Relaxed structures: Fm-3m BaF2(110) on Fd-3m Ca2Nb2O7(110)

3 cells of BaF2(110) on 1 of Ca2Nb2O7(110), with [1-1-2] along [1-10]; the film is strained by −2.3% and −2.3% in the plane and +2.2% along its normal. The learned potential PET-MAD placed the film on the substrate, for up to three pairs of terminations. DFT then relaxed up to 6 Å on each side of the interface, with the rest of the substrate held and the rest of the film rigid, and the same atoms of each slab alone.

The interface (27 Ba, 20 Ca, 54 F, 20 Nb and 70 O atoms), relaxed in r2SCAN+rVV10:
191
Lattice="7.3645 0 0 0 10.415 0 0 0 53.76" pbc="T T F"
O 1.492 2.868 7.436
O 5.863 2.868 7.444
Nb 7.36 3.786 7.937
Ca 3.673 4.006 7.992
O 1.39 5.416 8.206
O 5.986 5.421 8.205
O 3.684 6.147 9.394
Ca 1.875 1.319 9.645
Ca 5.483 1.318 9.648
O 3.678 2.783 9.715
O 0.001 3.284 9.746
O 0 7.291 9.669
O 3.681 10.117 9.704
Nb 1.745 6.417 9.76
Nb 5.614 6.416 9.762
O 7.363 0.307 9.914
O 2.253 7.931 10.917
O 5.115 7.932 10.919
O 1.471 5.232 11.153
O 5.891 5.231 11.154
Nb 3.682 9.238 11.298
Ca 0.001 9.172 11.456
Nb 0 3.808 11.636
Ca 3.682 3.805 11.678
O 1.462 2.675 11.949
O 5.9 2.676 11.946
O 2.259 0.065 11.973
O 5.102 0.066 11.976
O 0 0.596 13.381
Nb 1.841 1.302 13.381
Nb 5.523 1.302 13.381
O 3.682 2.008 13.381
O 0 4.612 13.381
O 3.682 5.207 13.381
Ca 1.841 6.509 13.381
Ca 5.523 6.509 13.381
O 0 7.811 13.381
O 3.682 8.407 13.381
O 2.262 0 14.8
O 5.102 0 14.8
O 1.42 2.604 14.8
O 5.945 2.604 14.8
Nb 0 3.906 15.222
Ca 3.682 3.906 15.222
Ca 0 9.113 15.222
Nb 3.682 9.113 15.222
O 1.42 5.207 15.643
O 5.945 5.207 15.643
O 2.262 7.811 15.643
O 5.102 7.811 15.643
O 0 0 17.063
Ca 1.841 1.302 17.063
Ca 5.523 1.302 17.063
O 3.682 2.604 17.063
O 0 3.2 17.063
O 3.682 5.803 17.063
Nb 1.841 6.509 17.063
Nb 5.523 6.509 17.063
O 0 7.215 17.063
O 3.682 9.819 17.063
O 1.42 5.207 18.483
O 5.945 5.207 18.483
O 2.262 7.811 18.483
O 5.102 7.811 18.483
Nb 0 3.906 18.904
Ca 3.682 3.906 18.904
Ca 0 9.113 18.904
Nb 3.682 9.113 18.904
O 2.262 0 19.325
O 5.102 0 19.325
O 1.42 2.604 19.325
O 5.945 2.604 19.325
O 0.015 0.634 20.736
Nb 5.566 1.219 20.719
Nb 1.928 1.268 20.705
O 3.692 2.061 20.708
O 0.027 4.681 20.745
O 3.678 5.29 20.682
Ca 1.886 6.662 20.719
Ca 5.474 6.663 20.686
O 3.673 8.496 20.74
O 7.363 7.89 20.79
O 1.448 2.66 22.138
O 5.93 2.666 22.145
O 2.244 0.079 22.172
O 5.075 0.098 22.169
Ca 3.686 3.843 22.358
Nb 0.015 3.81 22.474
Ca 0.024 9.207 22.727
O 5.845 5.272 22.876
Nb 3.642 9.259 22.896
O 1.54 5.241 22.971
O 5.141 7.994 23.141
O 2.248 7.945 23.187
O 7.35 0.331 24.292
O 3.654 2.876 24.344
Nb 5.636 6.458 24.253
Ca 1.831 1.448 24.449
Ca 5.466 1.406 24.365
O 0.021 3.384 24.363
Nb 1.777 6.382 24.388
O 0.024 7.267 24.458
O 3.664 10.136 24.475
O 3.715 6.32 24.779
O 5.946 5.338 25.738
O 1.468 5.311 25.887
Ca 3.876 4.177 26.055
Nb 7.229 3.765 26.266
O 5.793 2.641 26.509
O 1.291 2.741 26.817
F 6.952 4.568 28.116
F 4.279 5.115 28.145
Ba 6.743 0.919 28.538
F 4.261 0.097 28.566
Ba 4.385 7.917 28.56
F 6.753 8.828 28.609
F 2.037 7.042 28.743
Ba 1.982 4.529 28.942
F 0.77 2.568 29.977
F 0.611 0.017 30.741
F 5.522 1.733 30.686
Ba 5.773 4.332 30.721
F 5.517 6.95 30.657
Ba 0.668 7.917 30.747
Ba 3.041 0.966 30.779
F 3.212 8.759 30.754
F 3.323 3.594 30.889
F 0.74 5.365 30.977
F 4.324 0.109 32.949
Ba 6.826 0.951 32.948
F 1.946 1.777 33.033
F 6.827 3.558 32.994
F 4.49 5.254 32.952
F 1.926 7.048 33.008
Ba 4.389 7.873 32.977
F 6.851 8.737 32.998
Ba 1.976 4.402 33.053
F 0.693 0.086 35.221
Ba 3.173 0.936 35.222
F 5.655 1.786 35.222
F 3.148 3.558 35.221
Ba 5.628 4.407 35.222
F 0.745 5.258 35.222
F 5.603 7.029 35.221
Ba 0.718 7.879 35.222
F 3.2 8.73 35.222
F 4.375 0.086 37.445
Ba 6.856 0.936 37.446
F 1.973 1.786 37.445
F 6.83 3.558 37.445
Ba 1.946 4.407 37.446
F 4.428 5.258 37.445
F 1.92 7.029 37.445
Ba 4.401 7.879 37.446
F 6.882 8.73 37.445
F 0.693 0.086 39.668
Ba 3.173 0.936 39.669
F 5.655 1.786 39.669
F 3.148 3.558 39.668
Ba 5.628 4.407 39.669
F 0.745 5.258 39.669
F 5.603 7.029 39.668
Ba 0.718 7.879 39.669
F 3.2 8.73 39.669
F 4.373 0.089 41.91
Ba 6.856 0.934 41.884
F 1.979 1.781 41.911
F 6.828 3.561 41.91
Ba 1.946 4.406 41.884
F 4.434 5.253 41.911
F 1.919 7.032 41.91
Ba 4.401 7.877 41.884
F 6.889 8.725 41.911
F 0.686 0.093 44.119
F 5.666 1.777 44.121
F 3.141 3.564 44.119
F 0.757 5.249 44.121
F 5.595 7.036 44.119
F 3.212 8.72 44.121
Ba 3.174 0.933 44.186
Ba 5.629 4.405 44.186
Ba 0.719 7.877 44.186
Ba 6.858 0.933 46.234
Ba 1.948 4.405 46.234
Ba 4.403 7.876 46.234
F 4.457 0.028 46.312
F 1.9 1.836 46.314
F 6.912 3.5 46.312
F 4.355 5.308 46.314
F 2.002 6.972 46.312
F 6.81 8.78 46.314

The strained slab of Fm-3m BaF2(110) alone (27 Ba and 54 F atoms), relaxed in r2SCAN+rVV10:
81
Lattice="7.3645 0 0 0 10.415 0 0 0 32" pbc="T T F"
F 4.441 0.042 7.14
F 1.902 1.838 7.138
F 6.895 3.513 7.14
F 4.356 5.309 7.139
F 1.986 6.986 7.14
F 6.811 8.781 7.138
Ba 6.852 0.94 7.203
Ba 1.942 4.412 7.204
Ba 4.397 7.883 7.204
F 0.676 0.1 9.325
Ba 3.169 0.941 9.264
F 5.663 1.782 9.324
F 3.13 3.572 9.326
Ba 5.623 4.412 9.264
F 0.752 5.254 9.325
F 5.586 7.044 9.325
Ba 0.714 7.884 9.264
F 3.208 8.725 9.324
F 4.365 0.096 11.54
F 1.972 1.788 11.539
F 6.82 3.568 11.54
F 4.427 5.259 11.539
F 1.91 7.039 11.54
F 6.882 8.731 11.539
Ba 6.85 0.941 11.564
Ba 1.94 4.413 11.564
Ba 4.395 7.885 11.564
F 0.687 0.093 13.777
Ba 3.167 0.942 13.778
F 5.649 1.793 13.778
F 3.141 3.564 13.777
Ba 5.622 4.414 13.778
F 0.739 5.265 13.778
F 5.596 7.036 13.777
Ba 0.712 7.886 13.778
F 3.194 8.736 13.778
F 4.369 0.093 16.001
Ba 6.849 0.942 16.002
F 1.966 1.793 16.002
F 6.824 3.564 16.001
Ba 1.94 4.414 16.002
F 4.421 5.265 16.002
F 1.914 7.036 16.001
Ba 4.394 7.886 16.002
F 6.876 8.736 16.002
F 0.687 0.093 18.225
Ba 3.167 0.942 18.225
F 5.649 1.793 18.225
F 3.141 3.564 18.225
Ba 5.622 4.414 18.225
F 0.739 5.265 18.225
F 5.596 7.036 18.225
Ba 0.712 7.886 18.225
F 3.194 8.736 18.225
Ba 6.849 0.941 20.441
Ba 1.94 4.412 20.441
Ba 4.394 7.884 20.441
F 4.367 0.096 20.467
F 1.973 1.788 20.467
F 6.822 3.568 20.467
F 4.428 5.26 20.467
F 1.912 7.039 20.467
F 6.883 8.731 20.467
F 0.679 0.1 22.675
Ba 3.167 0.94 22.742
F 5.66 1.784 22.677
F 3.134 3.571 22.675
Ba 5.622 4.412 22.742
F 0.75 5.255 22.677
F 5.589 7.043 22.675
Ba 0.713 7.883 22.742
F 3.205 8.727 22.677
Ba 6.851 0.94 24.79
Ba 1.942 4.411 24.79
Ba 4.397 7.883 24.79
F 4.451 0.035 24.868
F 1.894 1.843 24.87
F 6.906 3.507 24.868
F 4.349 5.315 24.87
F 1.996 6.978 24.868
F 6.804 8.786 24.87
